Relaxed structures: Fm-3m Al(110) on Pbcn W2C(010)

9 cells of Al(110) on 4 of W2C(010), with [1-1-2] along [100]; the film is strained by +0.5% and −3.4% in the plane and +1.9% along its normal. The learned potential PET-MAD placed the film on the substrate, for up to three pairs of terminations. DFT then relaxed up to 6 Å on each side of the interface, with the rest of the substrate held and the rest of the film rigid, and the same atoms of each slab alone.

The interface (Al81C32W64), relaxed in r2SCAN+rVV10:
177
Lattice="4.7048 0 0 0 20.7765 0 0 0 38.4" pbc="T T F"
C 2.348 3.896 7.238
C 2.348 9.09 7.238
C 2.348 14.284 7.238
C 2.348 19.478 7.238
W 3.344 0.396 7.524
W 1.37 2.192 7.527
W 3.344 5.59 7.524
W 1.37 7.386 7.527
W 3.344 10.785 7.524
W 1.37 12.581 7.527
W 3.344 15.979 7.524
W 1.37 17.775 7.527
C 4.704 1.294 8.865
W 3.512 3.009 8.872
W 1.194 4.775 8.873
C 4.704 6.488 8.865
W 3.512 8.204 8.872
W 1.194 9.969 8.873
C 4.704 11.682 8.865
W 3.512 13.398 8.872
W 1.194 15.163 8.873
C 4.704 16.877 8.865
W 3.512 18.592 8.872
W 1.194 20.357 8.873
W 3.5 0.425 10.394
W 1.203 2.167 10.391
C 0 3.893 10.381
W 3.5 5.62 10.394
W 1.203 7.361 10.391
C 0 9.087 10.381
W 3.5 10.814 10.394
W 1.203 12.555 10.391
C 0 14.281 10.381
W 3.5 16.008 10.394
W 1.203 17.749 10.391
C 0 19.475 10.381
C 2.352 1.298 11.931
W 3.565 3.02 11.905
W 1.139 4.77 11.907
C 2.352 6.493 11.931
W 3.565 8.214 11.905
W 1.139 9.964 11.907
C 2.352 11.687 11.931
W 3.565 13.408 11.905
W 1.139 15.158 11.907
C 2.352 16.881 11.931
W 3.565 18.602 11.905
W 1.139 20.352 11.907
W 3.55 0.412 13.421
W 1.146 2.16 13.422
C 2.352 3.879 13.39
W 3.555 5.6 13.397
W 1.147 7.374 13.395
C 2.36 9.093 13.384
W 3.569 10.815 13.4
W 1.159 12.579 13.402
C 2.363 14.296 13.399
W 3.562 16.018 13.425
W 1.157 17.762 13.422
C 2.353 19.475 13.411
W 1.206 4.753 14.932
C 0.006 6.49 14.906
W 3.5 8.221 14.934
W 1.234 9.972 14.938
C 0.024 11.7 14.925
C 4.684 1.268 14.955
W 3.466 2.986 14.969
W 3.51 13.424 14.955
W 1.242 15.177 14.972
C 0.022 16.894 14.96
W 3.5 18.609 14.986
W 1.209 20.332 14.99
W 1.187 2.149 16.416
C 4.676 3.869 16.433
W 3.506 5.624 16.376
W 1.226 7.374 16.362
C 0.012 9.09 16.43
W 3.511 10.814 16.368
W 1.242 12.571 16.4
W 3.529 16.009 16.43
W 3.482 0.404 16.466
C 0.043 14.301 16.472
W 1.229 17.752 16.462
C 0.003 19.464 16.515
W 3.429 3.024 17.926
W 1.246 4.769 17.862
W 3.505 8.219 17.943
W 1.21 9.994 17.93
C 2.364 6.491 17.97
C 2.399 11.694 17.96
W 3.545 13.426 17.966
W 1.288 15.147 17.997
W 1.181 20.346 18.049
C 2.324 1.298 18.063
C 2.397 16.859 18.067
W 3.539 18.556 18.056
Al 3.811 5.64 19.209
Al 1.084 7.549 19.176
Al 3.683 10.768 19.203
Al 0.853 2.122 19.275
Al 1.239 12.61 19.331
Al 3.78 15.94 19.342
Al 3.517 0.227 19.411
Al 1.175 17.854 19.409
Al 1.7 4.418 20.356
Al 3.883 13.463 20.6
Al 3.361 8.282 20.69
Al 1.084 10.017 20.657
Al 1.564 15.091 20.886
Al 3.645 18.397 20.851
Al 1.03 20.43 20.933
Al 2.534 2.039 21.408
Al 4.006 4.368 21.613
Al 0.927 6.811 21.642
Al 3.271 10.958 21.808
Al 4.081 15.87 22.218
Al 1.377 17.953 22.296
Al 3.231 20.41 22.574
Al 0.118 1.897 22.741
Al 3.236 6.703 22.933
Al 0.066 9.04 22.942
Al 2.826 13.453 22.909
Al 1.622 4.31 22.965
Al 3.849 18.098 24.028
Al 0.58 13.676 24.145
Al 2.151 15.928 24.08
Al 0.828 20.331 24.082
Al 2.389 1.914 24.219
Al 2.375 9.016 24.245
Al 3.94 4.295 24.324
Al 0.826 6.659 24.337
Al 3.922 11.288 24.333
Al 4.682 2.011 25.695
Al 1.546 4.32 25.695
Al 3.114 6.628 25.695
Al 4.682 8.937 25.695
Al 1.546 11.245 25.695
Al 3.114 13.554 25.695
Al 4.682 15.862 25.695
Al 1.546 18.171 25.695
Al 3.114 20.479 25.695
Al 2.329 2.012 27.149
Al 3.897 4.32 27.149
Al 0.761 6.629 27.149
Al 2.329 8.937 27.149
Al 3.897 11.246 27.149
Al 0.761 13.554 27.149
Al 2.329 15.863 27.149
Al 3.897 18.171 27.149
Al 0.761 20.48 27.149
Al 4.684 2.01 28.551
Al 1.548 4.319 28.551
Al 3.116 6.627 28.551
Al 4.684 8.936 28.551
Al 1.548 11.244 28.551
Al 3.116 13.553 28.551
Al 4.684 15.861 28.551
Al 1.548 18.17 28.551
Al 3.116 20.478 28.551
Al 2.33 2.006 30.023
Al 3.898 4.315 30.023
Al 0.762 6.623 30.023
Al 2.33 8.932 30.023
Al 3.898 11.241 30.023
Al 0.762 13.549 30.023
Al 2.33 15.857 30.023
Al 3.898 18.166 30.023
Al 0.762 20.474 30.023
Al 4.682 2.007 31.387
Al 1.545 4.315 31.387
Al 3.113 6.624 31.387
Al 4.682 8.932 31.387
Al 1.545 11.241 31.387
Al 3.113 13.549 31.387
Al 4.682 15.858 31.387
Al 1.545 18.166 31.387
Al 3.113 20.475 31.387

The strained slab of Fm-3m Al(110) alone (Al81), relaxed in r2SCAN+rVV10:
81
Lattice="4.7048 0 0 0 20.7765 0 0 0 25.6" pbc="T T F"
Al 0.098 1.978 7.108
Al 1.666 4.286 7.108
Al 3.234 6.595 7.108
Al 0.097 8.903 7.108
Al 1.665 11.212 7.108
Al 3.233 13.52 7.108
Al 0.097 15.829 7.107
Al 1.666 18.137 7.108
Al 3.234 20.446 7.108
Al 2.45 1.978 8.472
Al 4.018 4.287 8.472
Al 0.882 6.595 8.472
Al 2.45 8.904 8.472
Al 4.018 11.212 8.472
Al 0.881 13.521 8.472
Al 2.45 15.829 8.472
Al 4.018 18.138 8.472
Al 0.882 20.446 8.472
Al 0.098 1.978 9.928
Al 1.666 4.287 9.928
Al 3.234 6.596 9.928
Al 0.097 8.904 9.928
Al 1.666 11.212 9.928
Al 3.234 13.521 9.928
Al 0.098 15.829 9.928
Al 1.666 18.138 9.928
Al 3.234 20.446 9.928
Al 2.45 1.979 11.341
Al 4.019 4.288 11.341
Al 0.882 6.596 11.341
Al 2.45 8.905 11.341
Al 4.019 11.213 11.341
Al 0.882 13.522 11.341
Al 2.45 15.83 11.341
Al 4.019 18.139 11.341
Al 0.882 20.447 11.341
Al 0.098 1.98 12.796
Al 1.667 4.288 12.796
Al 3.235 6.597 12.796
Al 0.098 8.905 12.796
Al 1.667 11.214 12.796
Al 3.235 13.522 12.796
Al 0.098 15.831 12.796
Al 1.667 18.139 12.796
Al 3.235 20.448 12.796
Al 2.45 1.98 14.25
Al 4.018 4.289 14.25
Al 0.882 6.597 14.25
Al 2.45 8.906 14.25
Al 4.018 11.214 14.25
Al 0.882 13.523 14.25
Al 2.45 15.831 14.25
Al 4.018 18.14 14.25
Al 0.882 20.448 14.25
Al 0.101 1.979 15.652
Al 1.669 4.287 15.652
Al 3.237 6.596 15.652
Al 0.101 8.904 15.652
Al 1.669 11.213 15.652
Al 3.237 13.521 15.652
Al 0.101 15.83 15.652
Al 1.669 18.138 15.652
Al 3.237 20.447 15.652
Al 2.451 1.975 17.124
Al 4.019 4.284 17.124
Al 0.883 6.592 17.124
Al 2.451 8.9 17.124
Al 4.019 11.209 17.124
Al 0.883 13.518 17.124
Al 2.451 15.826 17.124
Al 4.019 18.134 17.124
Al 0.883 20.443 17.124
Al 0.098 1.975 18.488
Al 1.666 4.284 18.488
Al 3.234 6.592 18.488
Al 0.098 8.901 18.488
Al 1.666 11.209 18.488
Al 3.234 13.518 18.488
Al 0.098 15.826 18.488
Al 1.666 18.135 18.488
Al 3.234 20.443 18.488

The interface (Al81C32W64), relaxed in r2SCAN+rVV10:
177
Lattice="4.7048 0 0 0 20.7765 0 0 0 38.4" pbc="T T F"
C 2.348 1.294 7.316
C 2.348 6.488 7.316
C 2.348 11.682 7.316
C 2.348 16.876 7.316
W 3.605 2.858 7.657
W 1.098 4.918 7.659
W 3.605 8.052 7.657
W 1.098 10.113 7.659
W 3.605 13.246 7.657
W 1.098 15.307 7.659
W 3.605 18.44 7.657
W 1.098 20.501 7.659
W 3.62 0.4 8.879
W 1.087 2.187 8.88
C 2.354 3.89 8.888
W 3.62 5.594 8.879
W 1.087 7.381 8.88
C 2.354 9.085 8.888
W 3.62 10.788 8.879
W 1.087 12.576 8.88
C 2.354 14.279 8.888
W 3.62 15.983 8.879
W 1.087 17.77 8.88
C 2.354 19.473 8.888
C 0 1.295 10.47
W 3.487 3.035 10.475
W 1.216 4.747 10.472
C 0 6.489 10.47
W 3.487 8.229 10.475
W 1.216 9.941 10.472
C 0 11.683 10.47
W 3.487 13.424 10.475
W 1.216 15.135 10.472
C 0 16.877 10.47
W 3.487 18.618 10.475
W 1.216 20.329 10.472
W 3.488 0.425 11.95
W 1.214 2.166 11.95
C 0 3.893 11.946
W 3.488 5.619 11.95
W 1.214 7.361 11.95
C 0 9.087 11.946
W 3.488 10.813 11.95
W 1.214 12.555 11.95
C 0 14.281 11.946
W 3.488 16.008 11.95
W 1.214 17.749 11.95
C 0 19.476 11.946
C 2.359 1.278 13.503
W 3.567 3.002 13.477
W 1.145 4.774 13.478
C 2.363 6.492 13.494
W 3.563 8.221 13.486
W 1.145 9.969 13.476
C 2.333 11.697 13.506
W 3.557 13.397 13.504
W 1.131 15.164 13.503
C 2.349 16.871 13.51
W 3.566 18.582 13.499
W 1.143 20.341 13.505
C 2.365 3.888 14.935
W 3.562 0.405 15.003
W 1.153 2.158 14.975
W 3.563 5.625 14.991
W 1.152 7.371 14.96
C 2.34 9.098 14.966
W 3.539 10.821 14.977
C 2.324 14.28 14.973
W 3.541 15.996 15.021
W 1.158 17.731 15.028
C 2.361 19.453 14.979
W 1.14 12.543 15.052
W 3.543 3.043 16.45
W 1.195 4.757 16.438
C 0.035 6.511 16.549
W 3.523 8.238 16.472
W 1.159 9.966 16.497
W 3.501 13.423 16.495
W 1.144 15.107 16.52
W 3.546 18.608 16.512
W 1.21 20.299 16.517
C 0.007 1.275 16.556
C 4.652 11.671 16.61
C 4.701 16.857 16.61
W 1.226 2.236 17.892
W 1.274 7.513 17.905
W 3.387 10.721 17.913
W 3.553 0.339 17.989
C 0.06 3.89 18.04
W 3.524 5.545 17.951
W 3.445 15.936 18.024
W 1.226 17.782 18.037
C 0.012 9.149 18.106
C 4.675 14.268 18.085
C 0.015 19.456 18.13
W 1.092 12.536 18.161
Al 3.279 3.099 19.27
Al 1.23 5.151 19.261
Al 3.643 7.865 19.273
Al 3.259 13.453 19.292
Al 1.485 20.24 19.386
Al 1.075 15.343 19.457
Al 3.563 18.274 19.453
Al 0.011 10.352 20.099
Al 0.461 1.677 20.295
Al 2.317 11.268 20.445
Al 1.502 8.182 20.605
Al 3.62 5.557 20.754
Al 3.291 15.676 20.933
Al 1.263 17.858 20.964
Al 0.23 12.965 21.204
Al 4.277 20.172 21.326
Al 2.842 1.695 21.534
Al 1.249 4.051 21.587
Al 3.993 8.086 21.954
Al 0.818 15.501 22.397
Al 3.646 17.796 22.541
Al 2.432 13.231 22.567
Al 1.864 6.509 22.715
Al 3.776 10.813 22.707
Al 2 20.067 22.684
Al 0.498 1.67 22.918
Al 3.598 4.014 22.908
Al 1.379 10.95 24.121
Al 4.605 13.254 24.07
Al 3.005 15.526 24.054
Al 1.307 17.769 24.096
Al 4.359 6.369 24.181
Al 2.843 8.654 24.242
Al 4.411 20.073 24.159
Al 2.865 1.664 24.272
Al 1.284 4.063 24.272
Al 0.538 1.692 25.632
Al 3.674 4.001 25.632
Al 2.106 6.309 25.632
Al 0.538 8.618 25.632
Al 3.674 10.926 25.632
Al 2.106 13.235 25.632
Al 0.538 15.543 25.632
Al 3.674 17.852 25.632
Al 2.106 20.16 25.632
Al 2.889 1.692 27.086
Al 1.321 4 27.086
Al 4.457 6.309 27.086
Al 2.889 8.617 27.086
Al 1.321 10.926 27.086
Al 4.457 13.235 27.086
Al 2.889 15.543 27.086
Al 1.321 17.852 27.086
Al 4.457 20.16 27.086
Al 0.54 1.693 28.488
Al 3.676 4.002 28.488
Al 2.108 6.31 28.488
Al 0.54 8.619 28.488
Al 3.676 10.927 28.488
Al 2.108 13.236 28.488
Al 0.54 15.544 28.488
Al 3.676 17.853 28.488
Al 2.108 20.161 28.488
Al 2.89 1.697 29.96
Al 1.322 4.006 29.96
Al 4.458 6.314 29.96
Al 2.89 8.623 29.96
Al 1.322 10.931 29.96
Al 4.458 13.24 29.96
Al 2.89 15.548 29.96
Al 1.322 17.857 29.96
Al 4.458 20.165 29.96
Al 0.537 1.697 31.324
Al 3.674 4.005 31.324
Al 2.105 6.314 31.324
Al 0.537 8.622 31.324
Al 3.674 10.931 31.324
Al 2.105 13.239 31.324
Al 0.537 15.548 31.324
Al 3.674 17.856 31.324
Al 2.105 20.165 31.324
